Relaxed structures: CsY2CAs

Biaxial strain was applied to CsY2CAs in the (001) plane. Positive strain is tensile. Indices refer to the conventional cell of the ordered crystal (P4mm). The atoms and the rest of the lattice relaxed, so that the only stress is the imposed one.

CsY2CAs (P4mm), -1% biaxial strain in the (001) plane, relaxed in PBE (GPAW):
{"group": "P4mm", "cell": {"a": 4.748, "c": 7.671}, "sites": [["As", "1a", 0, 0, 0.6532], ["C", "1b", 0.5, 0.5, 0.3643], ["Cs", "1b", 0.5, 0.5, 0.9184], ["Y", "2c", 0, 0.5, 0.4408]]}

CsY2CAs (P4mm), -0.5% biaxial strain in the (001) plane, relaxed in PBE (GPAW):
{"group": "P4mm", "cell": {"a": 4.772, "c": 7.647}, "sites": [["As", "1a", 0, 0, 0.652], ["C", "1b", 0.5, 0.5, 0.3659], ["Cs", "1b", 0.5, 0.5, 0.9178], ["Y", "2c", 0, 0.5, 0.4409]]}

CsY2CAs (P4mm), +0.5% biaxial strain in the (001) plane, relaxed in PBE (GPAW):
{"group": "P4mm", "cell": {"a": 4.82, "c": 7.601}, "sites": [["As", "1a", 0, 0, 0.6495], ["C", "1b", 0.5, 0.5, 0.369], ["Cs", "1b", 0.5, 0.5, 0.9167], ["Y", "2c", 0, 0.5, 0.4411]]}

CsY2CAs (P4mm), +1% biaxial strain in the (001) plane, relaxed in PBE (GPAW):
{"group": "P4mm", "cell": {"a": 4.844, "c": 7.578}, "sites": [["As", "1a", 0, 0, 0.6482], ["C", "1b", 0.5, 0.5, 0.3706], ["Cs", "1b", 0.5, 0.5, 0.9162], ["Y", "2c", 0, 0.5, 0.4413]]}

CsY2CAs (P4mm), +1% biaxial strain in the (001) plane, other dimensions held, relaxed in PBE (GPAW):
{"group": "P4mm", "cell": {"a": 4.844, "c": 7.624}, "sites": [["As", "1a", 0, 0, 0.6474], ["C", "1b", 0.5, 0.5, 0.3709], ["Cs", "1b", 0.5, 0.5, 0.9162], ["Y", "2c", 0, 0.5, 0.4415]]}
